Relaxed structures from a DFT study of the (21-31) twin boundary in WC-type WC

They can include metastable forms and reference structures, such as a clean host or a free molecule. Learned potentials proposed many of the starting structures, and made any amorphous part.

One form of the boundary (WC), relaxed in r2SCAN:
{"group": "P2_1", "cell": {"a": 4.065, "b": 25.984, "c": 5.787, "beta": 101.48}, "sites": [["C", "2a", 0.0055, 0.6919, 0.8382], ["C", "2a", 0.0313, 0.4461, 0.0857], ["C", "2a", 0.1242, 0.0153, 0.5561], ["C", "2a", 0.1251, 0.2573, 0.7433], ["C", "2a", 0.1457, 0.6184, 0.4816], ["C", "2a", 0.1873, 0.3759, 0.729], ["C", "2a", 0.2298, 0.8413, 0.9572], ["C", "2a", 0.2787, 0.0853, 0.1974], ["C", "2a", 0.2967, 0.5505, 0.1223], ["C", "2a", 0.3331, 0.3099, 0.3525], ["C", "2a", 0.3923, 0.9113, 0.5922], ["C", "2a", 0.3999, 0.7174, 0.5152], ["C", "2a", 0.4408, 0.1558, 0.8421], ["C", "2a", 0.4533, 0.4808, 0.7647], ["W", "2a", 0.047, 0.6267, 0.0931], ["W", "2a", 0.0656, 0.9518, 0.3008], ["W", "2a", 0.089, 0.3825, 0.3401], ["W", "2a", 0.1104, 0.1915, 0.5451], ["W", "2a", 0.1834, 0.7776, 0.6798], ["W", "2a", 0.2019, 0.556, 0.7359], ["W", "2a", 0.2204, 0.0215, 0.9431], ["W", "2a", 0.2592, 0.3137, 0.9876], ["W", "2a", 0.3158, 0.7319, 0.1454], ["W", "2a", 0.332, 0.8474, 0.3433], ["W", "2a", 0.3567, 0.4866, 0.3778], ["W", "2a", 0.3782, 0.0902, 0.5848], ["W", "2a", 0.4705, 0.6612, 0.7744], ["W", "2a", 0.4877, 0.9174, 0.9816]]}

One form of the boundary (WC), relaxed in r2SCAN:
{"group": "P2_1", "cell": {"a": 4.065, "b": 25.756, "c": 5.787, "beta": 101.48}, "sites": [["C", "2a", 0.0448, 0.6535, 0.117], ["C", "2a", 0.0686, 0.9786, 0.2752], ["C", "2a", 0.0873, 0.4088, 0.367], ["C", "2a", 0.1271, 0.2223, 0.5233], ["C", "2a", 0.1772, 0.8072, 0.6923], ["C", "2a", 0.1976, 0.5841, 0.761], ["C", "2a", 0.2252, 0.0487, 0.9174], ["C", "2a", 0.2429, 0.3382, 0.0084], ["C", "2a", 0.3358, 0.8725, 0.3112], ["C", "2a", 0.3537, 0.5135, 0.404], ["C", "2a", 0.367, 0.2669, 0.6394], ["C", "2a", 0.3811, 0.1183, 0.5586], ["C", "2a", 0.481, 0.6907, 0.7938], ["C", "2a", 0.4922, 0.9437, 0.9545], ["W", "2a", 0.0099, 0.9141, 0.0197], ["W", "2a", 0.0527, 0.1603, 0.2687], ["W", "2a", 0.1023, 0.589, 0.3758], ["W", "2a", 0.1427, 0.344, 0.621], ["W", "2a", 0.1651, 0.9845, 0.6616], ["W", "2a", 0.1993, 0.2263, 0.8913], ["W", "2a", 0.2578, 0.5195, 0.0171], ["W", "2a", 0.2704, 0.8085, 0.056], ["W", "2a", 0.3192, 0.275, 0.2784], ["W", "2a", 0.3195, 0.0544, 0.3037], ["W", "2a", 0.3668, 0.6928, 0.4139], ["W", "2a", 0.4126, 0.4492, 0.6592], ["W", "2a", 0.4303, 0.8798, 0.7011], ["W", "2a", 0.4746, 0.125, 0.9467]]}

One form of the boundary (WC), relaxed in r2SCAN:
{"group": "P2_1", "cell": {"a": 4.065, "b": 26.12, "c": 5.787, "beta": 101.48}, "sites": [["C", "2a", 0.0014, 0.1017, 0.5179], ["C", "2a", 0.0407, 0.3586, 0.7228], ["C", "2a", 0.1101, 0.9286, 0.9144], ["C", "2a", 0.1441, 0.1674, 0.1592], ["C", "2a", 0.1571, 0.5318, 0.1231], ["C", "2a", 0.2001, 0.2889, 0.3498], ["C", "2a", 0.2613, 0.7003, 0.5032], ["C", "2a", 0.2658, 0.9972, 0.5565], ["C", "2a", 0.311, 0.4628, 0.7632], ["C", "2a", 0.3475, 0.241, 0.8472], ["C", "2a", 0.3739, 0.8285, 0.9592], ["C", "2a", 0.4223, 0.0662, 0.1991], ["C", "2a", 0.4275, 0.6352, 0.1605], ["C", "2a", 0.4663, 0.3925, 0.4071], ["W", "2a", 0.0509, 0.8639, 0.6602], ["W", "2a", 0.0596, 0.5376, 0.7352], ["W", "2a", 0.0952, 0.1065, 0.9065], ["W", "2a", 0.1102, 0.3008, 0.982], ["W", "2a", 0.1607, 0.7088, 0.1339], ["W", "2a", 0.2076, 0.9336, 0.3032], ["W", "2a", 0.215, 0.4684, 0.3777], ["W", "2a", 0.2539, 0.177, 0.5485], ["W", "2a", 0.315, 0.7575, 0.7404], ["W", "2a", 0.3278, 0.6411, 0.7733], ["W", "2a", 0.3619, 0.0032, 0.9431], ["W", "2a", 0.373, 0.4007, 0.0192], ["W", "2a", 0.4774, 0.8271, 0.341], ["W", "2a", 0.4833, 0.5724, 0.415]]}

The cleaved cell (28 C and 28 W atoms, net moment 0.6 μB), relaxed in r2SCAN with forces of up to 0.10 eV/Å left:
56
Lattice="4.0651 0 0 1.1523 5.6714 0 0 0 38.9836" pbc="T T F"
C 0.916 3.918 7.175
W 1.023 1.994 7.31
C 3.06 1.988 7.977
W 4.185 5.576 8.135
C 0.998 0.256 8.869
W 2.109 3.748 9.012
C 4.149 4.134 9.791
W 4.093 1.923 9.924
C 2.067 2.316 10.675
W 1.999 0.112 10.83
C 4.039 0.488 11.584
W 1.074 3.969 11.738
C 3.1 4.341 12.489
W 3.05 2.148 12.635
C 1.015 2.52 13.384
W 0.961 0.326 13.545
C 2.999 0.7 14.295
W 4.091 4.179 14.443
C 2.056 4.557 15.203
W 2.013 2.358 15.332
C 4.024 2.737 16.064
W 3.979 0.532 16.279
C 1.97 0.899 17.034
W 3.041 4.396 17.176
W 0.969 2.583 17.965
C 5.005 4.756 17.97
C 3.029 2.923 18.637
W 2.944 0.826 19.011
C 0.8 1.455 19.668
W 4.094 3.856 20.202
C 2.09 3.675 21.044
W 1.057 0.074 21.14
C 4.222 5.431 21.858
W 3.098 1.949 22.017
C 1.061 1.539 22.759
W 1.111 3.745 22.929
C 3.141 3.362 23.679
W 3.203 5.57 23.835
C 1.168 5.189 24.583
W 4.134 1.709 24.731
C 2.102 1.34 25.485
W 2.157 3.532 25.633
C 4.19 3.16 26.383
W 4.243 5.352 26.539
C 2.209 4.979 27.292
W 1.114 1.505 27.441
C 3.142 1.135 28.198
W 3.201 3.319 28.333
C 1.163 2.938 29.089
W 1.22 5.15 29.238
C 3.243 4.777 30.041
W 2.175 1.31 30.176
C 4.229 0.898 30.883
W 4.251 3.101 31.024
C 2.214 2.868 31.662
W 2.149 4.852 31.808

The cleaved cell (28 C and 28 W atoms), relaxed in r2SCAN:
56
Lattice="4.0651 0 0 1.1523 5.6714 0 0 0 38.9836" pbc="T T F"
W 1.069 1.755 6.999
C 3.101 2.039 7.603
W 4.185 5.635 7.782
C 1.01 0.248 8.421
W 2.123 3.684 8.599
C 4.17 4.11 9.345
W 4.097 1.921 9.55
C 2.063 2.302 10.288
W 2.02 0.092 10.422
C 4.053 0.471 11.183
W 1.08 3.953 11.332
C 3.111 4.327 12.083
W 3.059 2.131 12.24
C 1.024 2.506 12.984
W 0.97 0.311 13.145
C 3.008 0.684 13.896
W 4.1 4.164 14.044
C 2.065 4.543 14.803
W 2.022 2.344 14.933
C 4.034 2.721 15.665
W 3.988 0.517 15.881
C 1.978 0.884 16.635
W 3.05 4.381 16.778
W 0.979 2.568 17.567
C 5.015 4.742 17.574
C 3.038 2.909 18.238
W 2.953 0.812 18.614
C 0.806 1.443 19.275
W 4.109 3.84 19.803
C 2.105 3.66 20.644
W 1.074 0.058 20.742
C 4.24 5.414 21.458
W 3.116 1.934 21.617
C 1.079 1.523 22.36
W 1.129 3.728 22.53
C 3.159 3.344 23.28
W 3.22 5.553 23.437
C 1.187 5.171 24.183
W 4.152 1.692 24.332
C 2.119 1.321 25.086
W 2.174 3.514 25.236
C 4.209 3.139 25.986
W 4.259 5.335 26.139
C 2.228 4.96 26.885
W 1.132 1.484 27.046
C 3.158 1.109 27.802
W 3.215 3.3 27.937
C 1.183 2.913 28.699
W 1.247 5.127 28.841
C 3.269 4.746 29.574
W 2.175 1.286 29.785
C 0.218 0.885 30.439
W 4.215 3.113 30.65
C 2.199 2.869 31.221
W 2.208 4.84 31.532
C 4.192 4.918 31.985
